Relaxed structures from a DFT study of these cases:
- MoO2Cl2 adsorbed on a full inhibitor layer of HCOOH (bound by HCOOH + OH* → CHO2* + H2O; 4.1 per nm²) on amorphous SiO2 with 4.1 OH per nm²
- the reaction [CHO2]* + MoO2Cl2 → Cl* + [CHO2]MoO2Cl at a full inhibitor layer of HCOOH (bound by HCOOH + OH* → CHO2* + H2O; 4.1 per nm²) on amorphous SiO2 with 4.1 OH per nm²
- MoO2Cl2 adsorbed on a full inhibitor layer of HCOOH (bound by HCOOH + OH* → CHO2* + H2O; 4.1 per nm²), less one molecule per cell, on amorphous SiO2 with 4.1 OH per nm²
- the reaction O-H* + MoO2Cl2 → O-MoO2Cl* + HCl at a full inhibitor layer of HCOOH (bound by HCOOH + OH* → CHO2* + H2O; 4.1 per nm²), less one molecule per cell, on amorphous SiO2 with 4.1 OH per nm²
- the reaction [CHO2]* + MoO2Cl2 → Cl* + [CHO2]MoO2Cl at a full inhibitor layer of HCOOH (bound by HCOOH + OH* → CHO2* + H2O; 4.1 per nm²), less one molecule per cell, on amorphous SiO2 with 4.1 OH per nm²

They can include metastable forms and reference structures, such as a clean host or a free molecule. Learned potentials proposed many of the starting structures, and made any amorphous part.

A slab (C6Cl2H12MoO68Si29), relaxed in r2SCAN+rVV10 with the first 34 atoms held:
118
Lattice="12.0481 0 0 -0.1842 12.0409 0 0 0 27.5" pbc="T T F"
H 6.495 8.504 6
H 1.397 2.37 6.221
H 5.891 4.253 6.189
H 11.44 11.547 6.235
O 0.269 11.591 6.618
O 0.771 2.226 6.933
O 8.161 3.645 7.092
H 10.633 4.226 7.212
Si 6.606 3.958 7.436
Si 6.571 8.685 7.449
Si 0.771 0.764 7.654
O 7.192 10.182 7.743
H 2.94 4.14 7.884
Si 9.444 3.98 8.027
O 5.941 2.668 8.148
O 7.549 7.546 8.092
O 5.076 8.57 8.086
O 2.237 0.405 8.21
O 6.488 5.182 8.481
O 9.145 0.083 8.704
O 11.695 0.874 8.784
O 9.067 5.368 8.81
O 3.884 10.753 8.875
O 9.703 2.679 8.951
Si 7.654 6.183 8.968
Si 7.948 10.878 9
Si 3.326 0.06 9.347
Si 10.2 1.178 9.301
Si 4.285 9.267 9.312
O 8.806 9.659 9.647
O 2.968 8.441 9.835
O 6.863 11.426 10.101
O 5.329 9.28 10.562
O 2.308 11.819 10.685
Si 3.001 4.296 9.326
O 2.986 5.891 9.46
O 4.471 1.167 9.663
Si 5.358 2.524 9.671
O 4.373 3.754 9.982
O 1.792 3.58 10.136
O 7.317 6.425 10.534
Si 2.837 7.021 10.574
O 6.507 2.654 10.831
O 10.316 1.083 10.906
Si 9.21 9.478 11.212
O 1.396 6.801 11.284
O 11.721 3.257 11.541
O 10.706 9.978 11.483
O 4.128 7.025 11.57
O 9.031 3.183 11.75
Si 1.291 3.312 11.657
O 8.989 7.968 11.729
Si 7.111 11.481 11.707
Si 10.436 2.361 11.905
Si 4.945 8.401 11.908
Si 7.591 2.47 12.027
Si 7.642 7.093 11.959
Si 2.01 0.293 12.135
O 7.876 0.883 12.097
O 8.226 10.4 12.085
O 1.953 1.924 12.209
O 0.328 11.806 12.347
O 6.389 7.988 12.498
O 1.673 4.582 12.612
O 5.87 11.206 12.71
Si 1.176 6.127 12.754
Si 11.437 10.585 12.79
O 3.943 9.243 12.853
O 7.922 6.022 13.147
O 11.693 6.148 13.334
O 2.756 11.625 13.265
O 10.679 1.837 13.406
O 0.25 9.342 13.352
O 7.198 2.855 13.563
O 1.949 7.202 13.707
O 10.387 11.238 13.858
Si 3.348 10.275 13.953
Si 5.917 11.292 14.348
Si 10.261 0.681 14.444
Si 1.165 8.471 14.373
Si 8.23 6.371 14.695
O 6.15 0.788 14.778
O 8.731 0.969 14.845
Si 7.358 1.847 14.835
Cl 3.975 3.479 14.751
Si 11.209 6.612 14.822
O 9.679 7.075 14.786
O 7.211 10.397 14.841
O 2.272 9.512 14.901
O 4.56 10.669 14.931
O 5.338 6.196 15.142
O 7.153 7.496 15.273
O 0.101 7.798 15.405
C 5.867 7.232 15.474
O 1.423 5.006 15.567
O 8.217 5.016 15.608
O 11.247 0.974 15.753
O 11.28 5.302 15.866
H 5.349 8.054 15.981
C 0.396 4.733 16.151
C 7.553 10.365 16.157
O 7.272 2.61 16.262
H 8.406 9.705 16.327
Mo 3.749 4.704 16.672
C 11.219 0.148 16.818
O 10.321 11.23 16.9
H 0.334 4.007 16.966
C 8.421 5.173 16.959
O 6.973 10.994 16.996
Cl 3.093 6.849 17.199
H 5.998 1.405 17.356
O 5.262 4.579 17.387
C 6.84 2.101 17.459
H 8.393 4.211 17.475
O 8.596 6.244 17.461
H 11.933 0.47 17.586
O 2.787 3.735 17.65
O 7.348 2.43 18.482

A slab (C6Cl2H12MoO68Si29), relaxed in r2SCAN+rVV10 with the first 34 atoms held:
118
Lattice="12.0481 0 0 -0.1842 12.0409 0 0 0 27.5" pbc="T T F"
H 6.495 8.504 6
H 1.397 2.37 6.221
H 5.891 4.253 6.189
H 11.44 11.547 6.235
O 0.269 11.591 6.618
O 0.771 2.226 6.933
O 8.161 3.645 7.092
H 10.633 4.226 7.212
Si 6.606 3.958 7.436
Si 6.571 8.685 7.449
Si 0.771 0.764 7.654
O 7.192 10.182 7.743
H 2.94 4.14 7.884
Si 9.444 3.98 8.027
O 5.941 2.668 8.148
O 7.549 7.546 8.092
O 5.076 8.57 8.086
O 2.237 0.405 8.21
O 6.488 5.182 8.481
O 9.145 0.083 8.704
O 11.695 0.874 8.784
O 9.067 5.368 8.81
O 3.884 10.753 8.875
O 9.703 2.679 8.951
Si 7.654 6.183 8.968
Si 7.948 10.878 9
Si 3.326 0.06 9.347
Si 10.2 1.178 9.301
Si 4.285 9.267 9.312
O 8.806 9.659 9.647
O 2.968 8.441 9.835
O 6.863 11.426 10.101
O 5.329 9.28 10.562
O 2.308 11.819 10.685
Si 3.004 4.298 9.327
O 3.014 5.895 9.437
O 4.472 1.162 9.656
Si 5.351 2.518 9.658
O 4.372 3.746 9.986
O 1.794 3.609 10.157
O 7.319 6.43 10.529
Si 2.857 7.015 10.558
O 6.523 2.628 10.784
O 10.315 1.096 10.909
Si 9.2 9.483 11.22
O 1.412 6.783 11.256
O 11.721 3.266 11.545
O 10.672 10.017 11.544
O 4.145 7.014 11.556
Si 1.292 3.311 11.674
O 9.005 7.966 11.721
Si 7.097 11.477 11.706
O 9.018 3.183 11.757
Si 10.433 2.375 11.909
Si 4.967 8.384 11.909
Si 7.581 2.457 11.99
Si 7.672 7.076 11.956
Si 1.997 0.281 12.142
O 7.883 0.872 12.11
O 8.184 10.374 12.09
O 1.953 1.918 12.207
O 0.31 11.805 12.336
O 6.406 7.949 12.511
O 1.67 4.58 12.645
Si 1.168 6.132 12.724
O 5.844 11.221 12.699
O 3.972 9.208 12.873
Si 11.394 10.637 12.853
O 8.014 5.97 13.087
O 2.767 11.581 13.225
O 11.686 6.181 13.292
O 10.665 1.881 13.422
O 0.173 9.38 13.445
O 7.077 2.853 13.487
O 1.921 7.203 13.699
Si 3.347 10.253 13.949
O 10.338 11.32 13.915
Si 5.897 11.281 14.336
Si 1.138 8.474 14.383
Si 10.223 0.774 14.496
Si 8.358 6.132 14.655
O 6.128 0.776 14.774
Si 7.275 1.894 14.786
Si 11.275 6.536 14.836
O 7.202 10.383 14.795
O 8.695 1.135 14.913
O 5.531 5.638 14.853
O 9.726 6.965 14.861
O 2.279 9.481 14.897
O 4.551 10.66 14.934
O 1.04 0.598 15.192
O 8.613 4.627 15.276
C 5.896 6.7 15.276
O 7.193 7.05 15.388
O 0.132 7.749 15.439
H 5.237 7.508 15.615
O 11.519 5.159 15.686
H 4.989 3.167 15.761
O 11.005 0.998 15.934
C 0.292 0.914 16.078
C 7.6 10.283 16.089
O 6.969 2.741 16.173
H 8.44 9.582 16.174
C 5.797 3.282 16.491
C 9.003 4.517 16.585
O 3.145 4.725 16.652
H 9.362 3.507 16.803
C 0.143 4.882 16.838
O 7.098 10.885 16.99
H 0.594 1.172 17.097
O 0.177 3.773 17.272
H 0.622 5.756 17.298
O 8.963 5.428 17.355
O 5.661 3.867 17.539
Mo 3.607 4.981 18.253
Cl 5.192 6.612 18.454
O 2.296 5.802 18.912
Cl 3.56 3.073 19.478

A slab (C6Cl2H12MoO68Si29), relaxed in r2SCAN+rVV10 with the first 34 atoms held:
118
Lattice="12.0481 0 0 -0.1842 12.0409 0 0 0 27.5" pbc="T T F"
H 6.495 8.504 6
H 1.397 2.37 6.221
H 5.891 4.253 6.189
H 11.44 11.547 6.235
O 0.269 11.591 6.618
O 0.771 2.226 6.933
O 8.161 3.645 7.092
H 10.633 4.226 7.212
Si 6.606 3.958 7.436
Si 6.571 8.685 7.449
Si 0.771 0.764 7.654
O 7.192 10.182 7.743
H 2.94 4.14 7.884
Si 9.444 3.98 8.027
O 5.941 2.668 8.148
O 7.549 7.546 8.092
O 5.076 8.57 8.086
O 2.237 0.405 8.21
O 6.488 5.182 8.481
O 9.145 0.083 8.704
O 11.695 0.874 8.784
O 9.067 5.368 8.81
O 3.884 10.753 8.875
O 9.703 2.679 8.951
Si 7.654 6.183 8.968
Si 7.948 10.878 9
Si 3.326 0.06 9.347
Si 10.2 1.178 9.301
Si 4.285 9.267 9.312
O 8.806 9.659 9.647
O 2.968 8.441 9.835
O 6.863 11.426 10.101
O 5.329 9.28 10.562
O 2.308 11.819 10.685
Si 3.005 4.3 9.331
O 2.99 5.895 9.469
O 4.472 1.167 9.663
Si 5.363 2.521 9.673
O 4.378 3.753 9.984
O 1.796 3.594 10.152
O 7.308 6.437 10.527
Si 2.84 7.025 10.584
O 6.52 2.644 10.828
O 10.323 1.085 10.907
Si 9.221 9.473 11.203
O 1.406 6.8 11.31
O 10.722 9.976 11.442
O 11.726 3.26 11.556
O 4.135 7.028 11.575
Si 1.297 3.32 11.672
O 9.002 7.963 11.72
Si 7.119 11.469 11.709
O 9.04 3.165 11.794
Si 10.452 2.349 11.924
Si 7.647 7.1 11.949
Si 4.951 8.406 11.912
Si 7.592 2.453 12.036
Si 2.019 0.301 12.137
O 7.891 0.868 12.098
O 8.234 10.386 12.079
O 1.965 1.932 12.214
O 0.333 11.819 12.348
O 6.396 7.989 12.505
O 1.673 4.584 12.64
O 5.891 11.192 12.727
Si 1.181 6.13 12.782
O 3.939 9.249 12.843
Si 11.445 10.583 12.752
O 7.939 6.004 13.108
O 0.281 9.348 13.294
O 2.773 11.64 13.262
O 10.737 1.801 13.414
O 11.697 6.16 13.368
O 7.16 2.823 13.563
O 1.951 7.206 13.737
O 10.353 11.202 13.801
Si 3.362 10.287 13.948
Si 10.267 0.639 14.424
Si 1.173 8.504 14.354
Si 5.946 11.257 14.369
Si 8.269 6.296 14.658
O 6.191 0.742 14.826
Si 7.366 1.834 14.847
Si 11.204 6.674 14.837
O 9.661 7.115 14.782
O 8.766 1.006 14.851
Cl 3.88 3.344 14.942
O 2.274 9.539 14.893
O 7.271 10.414 14.852
O 4.577 10.65 14.929
O 7.14 7.313 15.315
O 8.47 4.879 15.444
O 0.08 7.887 15.388
O 5.425 5.892 15.486
O 1.415 5.049 15.668
C 5.919 6.971 15.718
O 11.252 0.582 15.765
O 11.291 5.461 15.975
C 7.508 9.989 16.125
O 7.161 2.677 16.242
H 8.559 9.689 16.227
C 0.405 4.925 16.328
H 5.432 7.778 16.277
O 10.779 2.6 16.625
C 11.353 1.545 16.683
C 8.663 4.903 16.801
Mo 3.675 4.545 16.881
O 6.683 9.937 16.983
H 9.117 3.97 17.135
H 0.353 4.373 17.269
C 7.24 2.049 17.446
Cl 3.153 6.724 17.43
H -0.013 1.252 17.492
O 8.385 5.841 17.485
O 7.624 0.926 17.596
O 5.113 4.275 17.702
O 2.569 3.643 17.773
H 6.909 2.727 18.242

A slab (C6H12O66Si29), relaxed in r2SCAN+rVV10 with the first 34 atoms held:
113
Lattice="12.0481 0 0 -0.1842 12.0409 0 0 0 25" pbc="T T F"
H 6.495 8.504 6
H 1.397 2.37 6.221
H 5.891 4.253 6.189
H 11.44 11.547 6.235
O 0.269 11.591 6.618
O 0.771 2.226 6.933
O 8.161 3.645 7.092
H 10.633 4.226 7.212
Si 6.606 3.958 7.436
Si 6.571 8.685 7.449
Si 0.771 0.764 7.654
O 7.192 10.182 7.744
H 2.94 4.14 7.884
Si 9.444 3.98 8.027
O 5.941 2.668 8.148
O 7.549 7.546 8.092
O 5.076 8.57 8.086
O 2.237 0.405 8.21
O 6.488 5.182 8.481
O 9.145 0.083 8.704
O 11.695 0.874 8.784
O 9.067 5.368 8.81
O 3.884 10.753 8.875
O 9.703 2.679 8.951
Si 7.654 6.183 8.968
Si 7.948 10.878 9.001
Si 3.326 0.06 9.347
Si 10.2 1.178 9.301
Si 4.285 9.267 9.312
O 8.806 9.659 9.647
O 2.968 8.441 9.835
O 6.863 11.426 10.101
O 5.329 9.28 10.562
O 2.308 11.819 10.685
Si 3.002 4.299 9.331
O 2.982 5.893 9.468
O 4.472 1.167 9.664
Si 5.361 2.523 9.671
O 4.377 3.754 9.983
O 1.796 3.584 10.15
O 7.319 6.431 10.53
Si 2.839 7.023 10.585
O 6.522 2.644 10.821
O 10.328 1.09 10.908
Si 9.222 9.476 11.203
O 1.412 6.792 11.322
O 10.722 9.984 11.444
O 11.732 3.26 11.569
O 4.141 7.025 11.568
Si 1.304 3.317 11.674
O 9.011 7.967 11.716
Si 7.121 11.475 11.707
O 9.043 3.17 11.796
Si 10.454 2.352 11.927
Si 4.959 8.397 11.908
Si 7.594 2.458 12.027
Si 7.661 7.098 11.951
Si 2.019 0.297 12.137
O 7.897 0.874 12.094
O 8.232 10.39 12.078
O 1.968 1.926 12.217
O 0.336 11.814 12.36
O 6.408 7.991 12.496
O 1.699 4.575 12.639
O 5.89 11.216 12.727
Si 1.201 6.119 12.799
O 3.955 9.245 12.845
Si 11.44 10.582 12.759
O 7.971 6.022 13.12
O 0.263 9.345 13.314
O 2.78 11.637 13.258
O 10.727 1.804 13.422
O 11.721 6.144 13.394
O 7.144 2.829 13.551
O 1.968 7.213 13.735
O 10.343 11.208 13.799
Si 3.368 10.283 13.942
Si 10.246 0.64 14.423
Si 1.178 8.498 14.355
Si 5.942 11.273 14.368
Si 8.288 6.35 14.669
O 6.176 0.758 14.841
O 8.744 1.015 14.849
Si 7.352 1.85 14.837
O 9.701 7.13 14.797
O 7.269 10.426 14.838
Si 11.233 6.653 14.87
O 2.279 9.541 14.888
O 4.578 10.655 14.929
O 5.383 6.092 15.016
O 7.191 7.398 15.312
C 5.874 7.111 15.405
O 0.117 7.87 15.412
O 8.456 4.933 15.472
O 1.39 4.912 15.608
O 11.189 0.565 15.792
H 5.338 7.942 15.883
O 11.293 5.452 16.01
C 7.527 10.059 16.125
O 7.122 2.721 16.216
H 8.553 9.681 16.206
C 0.408 4.83 16.29
O 10.648 2.525 16.748
C 11.196 1.457 16.784
C 8.669 4.951 16.82
O 6.739 10.137 17.016
H 9.109 4.008 17.146
H 0.324 4.25 17.214
C 7.233 2.154 17.441
O 8.418 5.886 17.52
H 11.78 1.087 17.637
O 7.691 1.071 17.654
H 6.855 2.843 18.208

A slab (C6H12O66Si29), relaxed in r2SCAN+rVV10 with the first 34 atoms held:
113
Lattice="12.0481 0 0 -0.1842 12.0409 0 0 0 25" pbc="T T F"
H 6.495 8.504 6
H 1.397 2.37 6.221
H 5.891 4.253 6.189
H 11.44 11.547 6.235
O 0.269 11.591 6.618
O 0.771 2.226 6.933
O 8.161 3.645 7.092
H 10.633 4.226 7.212
Si 6.606 3.958 7.436
Si 6.571 8.685 7.449
Si 0.771 0.764 7.654
O 7.192 10.182 7.744
H 2.94 4.14 7.884
Si 9.444 3.98 8.027
O 5.941 2.668 8.148
O 7.549 7.546 8.092
O 5.076 8.57 8.086
O 2.237 0.405 8.21
O 6.488 5.182 8.481
O 9.145 0.083 8.704
O 11.695 0.874 8.784
O 9.067 5.368 8.81
O 3.884 10.753 8.875
O 9.703 2.679 8.951
Si 7.654 6.183 8.968
Si 7.948 10.878 9.001
Si 3.326 0.06 9.347
Si 10.2 1.178 9.301
Si 4.285 9.267 9.312
O 8.806 9.659 9.647
O 2.968 8.441 9.835
O 6.863 11.426 10.101
O 5.329 9.28 10.562
O 2.308 11.819 10.685
Si 2.999 4.295 9.327
O 2.978 5.889 9.464
O 4.47 1.167 9.663
Si 5.356 2.524 9.668
O 4.375 3.756 9.982
O 1.795 3.564 10.133
O 7.324 6.422 10.535
Si 2.838 7.021 10.578
O 6.51 2.646 10.822
O 10.32 1.087 10.907
Si 9.213 9.478 11.211
O 1.404 6.799 11.3
O 11.728 3.26 11.548
O 10.706 9.986 11.49
O 4.137 7.023 11.563
O 9.031 3.185 11.743
Si 1.3 3.309 11.658
O 9.001 7.967 11.721
Si 7.114 11.48 11.705
Si 10.438 2.369 11.902
Si 4.954 8.395 11.907
Si 7.592 2.47 12.017
Si 7.654 7.093 11.959
Si 2.008 0.288 12.137
O 7.879 0.882 12.107
O 8.226 10.398 12.084
O 1.956 1.918 12.214
O 0.328 11.803 12.365
O 6.404 7.997 12.49
O 1.702 4.576 12.604
O 5.869 11.206 12.705
Si 1.193 6.117 12.771
Si 11.424 10.589 12.805
O 3.953 9.238 12.855
O 7.944 6.034 13.151
O 2.757 11.617 13.262
O 10.668 1.852 13.409
O 11.712 6.134 13.351
O 0.223 9.348 13.389
O 7.184 2.865 13.547
O 1.956 7.206 13.714
Si 3.35 10.266 13.95
O 10.361 11.258 13.857
Si 5.913 11.298 14.34
Si 10.248 0.7 14.448
Si 1.161 8.465 14.381
Si 8.255 6.392 14.699
O 6.141 0.799 14.757
Si 7.339 1.868 14.826
Si 11.223 6.592 14.844
O 9.704 7.098 14.786
O 7.213 10.42 14.847
O 8.731 1.027 14.889
O 5.319 6.292 14.929
O 2.274 9.508 14.902
O 4.559 10.676 14.929
O 7.188 7.493 15.31
C 5.858 7.271 15.357
O 0.129 7.773 15.43
O 1.337 4.748 15.483
O 8.277 5.009 15.582
O 11.258 0.965 15.748
H 5.347 8.116 15.839
O 11.235 5.284 15.87
C 0.3 4.547 16.048
O 7.158 2.665 16.233
C 7.54 10.391 16.166
H 8.386 9.724 16.346
C 11.265 0.113 16.79
H 0.124 3.743 16.772
C 8.529 5.12 16.922
O 10.35 11.21 16.89
O 6.958 11.03 16.995
H 5.786 1.429 17.158
C 6.417 2.311 17.325
H 8.567 4.135 17.389
H 12.026 0.399 17.528
O 8.672 6.168 17.478
O 6.483 2.934 18.337

A slab (C6Cl2H12MoO68Si29), relaxed in r2SCAN+rVV10 with the first 34 atoms held:
118
Lattice="12.0481 0 0 -0.1842 12.0409 0 0 0 27.5" pbc="T T F"
H 6.495 8.504 6
H 1.397 2.37 6.221
H 5.891 4.253 6.189
H 11.44 11.547 6.235
O 0.269 11.591 6.618
O 0.771 2.226 6.933
O 8.161 3.645 7.092
H 10.633 4.226 7.212
Si 6.606 3.958 7.436
Si 6.571 8.685 7.449
Si 0.771 0.764 7.654
O 7.192 10.182 7.743
H 2.94 4.14 7.884
Si 9.444 3.98 8.027
O 5.941 2.668 8.148
O 7.549 7.546 8.092
O 5.076 8.57 8.086
O 2.237 0.405 8.21
O 6.488 5.182 8.481
O 9.145 0.083 8.704
O 11.695 0.874 8.784
O 9.067 5.368 8.81
O 3.884 10.753 8.875
O 9.703 2.679 8.951
Si 7.654 6.183 8.968
Si 7.948 10.878 9
Si 3.326 0.06 9.347
Si 10.2 1.178 9.301
Si 4.285 9.267 9.312
O 8.806 9.659 9.647
O 2.968 8.441 9.835
O 6.863 11.426 10.101
O 5.329 9.28 10.562
O 2.308 11.819 10.685
Si 3.013 4.307 9.325
O 3.026 5.905 9.438
O 4.473 1.162 9.659
Si 5.353 2.519 9.664
O 4.379 3.751 9.968
O 1.797 3.638 10.163
O 7.32 6.433 10.53
Si 2.849 7.018 10.561
O 6.52 2.629 10.799
O 10.303 1.083 10.907
O 1.39 6.787 11.239
Si 9.198 9.48 11.22
O 11.716 3.254 11.513
O 10.674 10.014 11.521
O 4.12 7.028 11.581
O 9.019 3.183 11.733
Si 1.285 3.322 11.667
O 8.996 7.967 11.736
Si 7.1 11.476 11.705
Si 10.429 2.372 11.892
Si 4.957 8.395 11.913
Si 7.584 2.461 12
Si 7.656 7.08 11.961
Si 1.999 0.303 12.135
O 7.873 0.871 12.116
O 8.196 10.383 12.094
O 1.962 1.938 12.199
O 0.303 11.839 12.299
O 6.396 7.957 12.507
O 1.594 4.597 12.659
Si 1.104 6.151 12.703
O 5.85 11.201 12.699
Si 11.425 10.641 12.807
O 3.963 9.225 12.875
O 4.619 4.117 13.049
O 7.97 5.965 13.097
O 2.743 11.587 13.232
O 11.619 6.234 13.263
O 10.665 1.882 13.406
O 0.243 9.397 13.36
O 7.18 2.837 13.534
O 1.882 7.197 13.688
O 10.406 11.299 13.919
C 4.307 4.7 14.044
Si 3.334 10.263 13.952
H 3.784 5.67 14.063
Si 5.895 11.265 14.332
Si 1.133 8.49 14.363
Si 10.289 0.756 14.482
Si 8.331 6.072 14.665
O 6.168 0.758 14.772
Si 7.356 1.83 14.787
Si 11.223 6.593 14.811
O 7.183 10.353 14.82
O 8.751 1.034 14.912
O 9.658 6.98 14.871
O 2.274 9.482 14.904
O 4.535 10.687 14.937
O 1.131 0.897 15.091
O 8.724 4.552 15.184
O 4.584 4.231 15.281
O 0.057 7.831 15.393
O 11.542 5.234 15.668
Cl 6.774 6.877 15.674
O 11.087 1.04 15.902
C 0.381 1.141 15.997
C 7.608 10.341 16.105
O 7.11 2.665 16.2
O 2.503 5.672 16.227
H 8.441 9.636 16.225
C 9.119 4.378 16.479
H 9.534 3.377 16.63
H 5.325 1.832 16.762
C 5.979 2.706 16.873
C -0.059 5.074 16.946
H 0.682 1.474 16.995
Mo 3.683 4.697 16.954
O 7.139 11.015 16.975
O 9.043 5.231 17.311
O 0.041 3.99 17.428
O 2.858 3.346 17.505
H 0.171 6.019 17.453
O 5.703 3.667 17.561
Cl 4.327 6.05 18.657

A slab (C5ClH11O64Si29), relaxed in r2SCAN+rVV10 with the first 34 atoms held:
110
Lattice="12.0481 0 0 -0.1842 12.0409 0 0 0 27.5" pbc="T T F"
H 6.495 8.504 6
H 1.397 2.37 6.221
H 5.891 4.253 6.189
H 11.44 11.547 6.235
O 0.269 11.591 6.618
O 0.771 2.226 6.933
O 8.161 3.645 7.092
H 10.633 4.226 7.212
Si 6.606 3.958 7.436
Si 6.571 8.685 7.449
Si 0.771 0.764 7.654
O 7.192 10.182 7.743
H 2.94 4.14 7.884
Si 9.444 3.98 8.027
O 5.941 2.668 8.148
O 7.549 7.546 8.092
O 5.076 8.57 8.086
O 2.237 0.405 8.21
O 6.488 5.182 8.481
O 9.145 0.083 8.704
O 11.695 0.874 8.784
O 9.067 5.368 8.81
O 3.884 10.753 8.875
O 9.703 2.679 8.951
Si 7.654 6.183 8.968
Si 7.948 10.878 9
Si 3.326 0.06 9.347
Si 10.2 1.178 9.301
Si 4.285 9.267 9.312
O 8.806 9.659 9.647
O 2.968 8.441 9.835
O 6.863 11.426 10.101
O 5.329 9.28 10.562
O 2.308 11.819 10.685
Si 3.007 4.298 9.327
O 3.026 5.895 9.44
O 4.472 1.161 9.656
Si 5.353 2.516 9.657
O 4.372 3.743 9.988
O 1.793 3.615 10.157
O 7.325 6.432 10.53
Si 2.863 7.017 10.557
O 6.526 2.63 10.78
O 10.313 1.095 10.908
O 1.409 6.792 11.242
Si 9.194 9.479 11.221
O 11.715 3.268 11.534
O 10.666 10.023 11.522
O 4.141 7.018 11.566
Si 1.285 3.315 11.67
O 9.008 7.964 11.734
Si 7.097 11.479 11.707
O 9.018 3.183 11.767
Si 10.432 2.374 11.907
Si 4.973 8.387 11.916
Si 7.579 2.455 11.992
Si 7.676 7.069 11.966
Si 1.994 0.288 12.138
O 7.89 0.873 12.095
O 8.176 10.368 12.092
O 1.953 1.927 12.208
O 0.3 11.825 12.318
O 6.411 7.943 12.511
O 1.644 4.59 12.643
Si 1.14 6.142 12.702
O 5.847 11.241 12.71
Si 11.398 10.642 12.824
O 3.977 9.221 12.872
O 8.016 5.937 13.073
O 11.648 6.221 13.24
O 2.752 11.583 13.226
O 10.686 1.869 13.414
O 0.199 9.39 13.392
O 7.053 2.85 13.478
O 1.895 7.19 13.702
Si 3.342 10.257 13.949
O 10.337 11.3 13.895
Si 5.882 11.309 14.347
Si 1.127 8.485 14.361
Si 10.208 0.754 14.464
Si 8.399 5.936 14.643
O 6.115 0.797 14.805
O 8.675 1.102 14.842
Si 7.267 1.916 14.797
Si 11.271 6.541 14.802
O 7.176 10.4 14.831
O 9.701 6.873 14.897
O 2.272 9.477 14.89
O 4.535 10.687 14.938
O 8.882 4.399 15.036
O 1.002 0.464 15.239
O 0.081 7.79 15.403
O 11.695 5.165 15.592
Cl 6.83 6.587 15.718
O 10.97 0.983 15.918
C 0.249 0.844 16.094
O 7.033 2.812 16.14
C 7.61 10.377 16.111
H 8.419 9.644 16.227
C 9.291 4.159 16.321
H 9.677 3.139 16.421
C 0.234 4.926 16.792
O 7.175 11.069 16.985
H 0.538 1.122 17.112
H 5.932 1.442 17.232
O 0.432 3.814 17.171
O 9.26 4.978 17.189
C 6.326 2.467 17.27
H 0.497 5.839 17.345
O 6.189 3.232 18.165

A molecule (CClHMoO4), relaxed in r2SCAN+rVV10:
8
CClHMoO4
O 0.108 -0.498 -0.719
C -1.151 -1.023 -0.852
O -1.529 -1.506 -1.866
H -1.733 -0.94 0.08
Mo 0.886 0.633 0.582
O 2.2 -0.135 1.288
O -0.281 0.848 1.771
Cl 1.501 2.62 -0.284

A slab (C5Cl2H12MoO67Si29), relaxed in r2SCAN+rVV10 with the first 34 atoms held:
116
Lattice="12.0481 0 0 -0.1842 12.0409 0 0 0 27.5" pbc="T T F"
H 6.495 8.504 6
H 1.397 2.37 6.221
H 5.891 4.253 6.189
H 11.44 11.547 6.235
O 0.269 11.591 6.618
O 0.771 2.226 6.933
O 8.161 3.645 7.092
H 10.633 4.226 7.212
Si 6.606 3.958 7.436
Si 6.571 8.685 7.449
Si 0.771 0.764 7.654
O 7.192 10.182 7.743
H 2.94 4.14 7.884
Si 9.444 3.98 8.027
O 5.941 2.668 8.148
O 7.549 7.546 8.092
O 5.076 8.57 8.086
O 2.237 0.405 8.21
O 6.488 5.182 8.481
O 9.145 0.083 8.704
O 11.695 0.874 8.784
O 9.067 5.368 8.81
O 3.884 10.753 8.875
O 9.703 2.679 8.951
Si 7.654 6.183 8.968
Si 7.948 10.878 9
Si 3.326 0.06 9.347
Si 10.2 1.178 9.301
Si 4.285 9.267 9.312
O 8.806 9.659 9.647
O 2.968 8.441 9.835
O 6.863 11.426 10.101
O 5.329 9.28 10.562
O 2.308 11.819 10.685
Si 3.011 4.303 9.329
O 3.025 5.899 9.447
O 4.472 1.162 9.657
Si 5.355 2.515 9.66
O 4.375 3.744 9.987
O 1.796 3.624 10.164
O 7.318 6.453 10.521
Si 2.861 7.019 10.569
O 6.533 2.623 10.78
O 10.326 1.098 10.906
Si 9.205 9.487 11.216
O 1.413 6.774 11.268
O 10.68 10.031 11.507
O 11.725 3.276 11.557
O 4.141 7.027 11.573
Si 1.299 3.317 11.677
O 9.023 7.972 11.724
Si 7.103 11.48 11.708
O 9.026 3.175 11.782
Si 10.442 2.369 11.911
Si 4.979 8.389 11.92
Si 7.583 2.447 11.994
Si 7.685 7.083 11.954
Si 2.003 0.289 12.138
O 7.915 0.868 12.088
O 8.182 10.368 12.09
O 1.963 1.926 12.206
O 0.306 11.839 12.325
O 6.421 7.949 12.518
O 1.665 4.575 12.669
Si 1.165 6.129 12.737
O 5.859 11.261 12.722
Si 11.417 10.639 12.813
O 3.997 9.231 12.884
O 8.059 5.947 13.029
O 2.765 11.591 13.226
O 11.681 6.135 13.328
O 10.722 1.845 13.412
O 0.235 9.391 13.358
O 7.042 2.815 13.481
O 1.898 7.202 13.716
O 10.333 11.276 13.878
Si 3.354 10.267 13.959
Si 1.136 8.499 14.367
Si 5.909 11.302 14.362
Si 10.244 0.728 14.465
O 5.474 5.418 14.499
Si 8.495 5.769 14.562
Si 7.321 1.912 14.801
H 11.303 3.6 14.847
O 9.049 4.27 14.779
O 7.18 10.34 14.805
O 6.201 0.769 14.86
O 8.732 1.115 14.873
Si 11.286 6.544 14.866
O 2.29 9.48 14.896
O 4.547 10.704 14.946
O 9.704 6.792 14.968
Cl 3.563 2.572 15.15
O 0.977 0.034 15.306
C 5.953 6.039 15.401
O 0.049 7.846 15.391
C -0.016 4.042 15.534
O 7.284 6.218 15.598
H 9.15 3.968 15.718
O 11.828 5.314 15.844
O 11.048 0.936 15.897
O 0.902 3.399 15.988
C 7.716 10.289 16.043
C 0.278 0.577 16.116
H 8.507 9.528 16.08
O 7.02 2.772 16.175
H 5.384 6.543 16.192
O 2.708 5.563 16.263
Mo 3.149 4.04 16.821
O 7.38 10.981 16.96
H 0.584 0.84 17.134
C 7.716 3.123 17.247
O 8.887 3.429 17.239
O 4.701 4.264 17.44
H 7.093 3.14 18.145
Cl 2.06 3.423 18.725
